Relaxed structures: P-3m1 SnS2(0001) on P-3m1 Hf2N2S(0001)

1 cell of SnS2(0001) on 1 of Hf2N2S(0001), with [2-1-10] along [11-20]; the film is strained by −2.5% and −2.5% in the plane and +3.1% along its normal. The learned potential PET-MAD placed the film on the substrate, for up to three pairs of terminations. DFT then relaxed up to 6 Å on each side of the interface, with the rest of the substrate held and the rest of the film rigid, and the same atoms of each slab alone.

The interface (8 Hf, 8 N, 12 S and 4 Sn atoms), relaxed in r2SCAN+rVV10:
32
Lattice="3.5708 0 0 -1.7854 3.0924 0 0 0 60.48" pbc="T T F"
N -0.001 2.063 6.502
Hf 1.785 1.032 7.035
S 0.001 0.003 8.93
Hf -0.001 2.062 10.815
N 1.785 1.031 11.264
N 0 2.062 12.984
Hf 1.785 1.031 13.429
S 0 0 15.321
Hf 0 2.062 17.213
N 1.785 1.031 17.658
N 0 2.062 19.378
Hf 1.785 1.031 19.823
S 0 0 21.715
Hf 0 2.062 23.607
N 1.785 1.031 24.052
N 0 2.062 25.769
Hf 1.785 1.031 26.215
S 3.569 0 28.107
Hf -0.003 2.061 30.001
N 1.783 1.03 30.476
S -0.005 2.061 32.878
Sn 3.565 0 34.374
S 1.779 1.031 35.868
S -0.013 2.058 38.945
Sn 1.773 3.089 40.445
S 1.773 1.027 41.944
S -0.013 2.058 45.056
Sn 1.773 3.089 46.555
S 1.773 1.027 48.054
S -0.01 2.056 51.108
Sn 1.78 3.089 52.606
S 1.781 1.026 54.103

The strained slab of P-3m1 SnS2(0001) alone (8 S and 4 Sn atoms), relaxed in r2SCAN+rVV10:
12
Lattice="3.5708 0 0 -1.7854 3.0924 0 0 0 34.56" pbc="T T F"
S -0.012 2.057 6.673
Sn 1.775 3.088 8.17
S 1.773 1.023 9.667
S -0.019 2.057 12.729
Sn 1.767 3.088 14.228
S 1.767 1.026 15.728
S -0.019 2.057 18.839
Sn 1.767 3.088 20.339
S 1.767 1.026 21.838
S -0.016 2.056 24.892
Sn 1.774 3.088 26.39
S 1.775 1.026 27.887
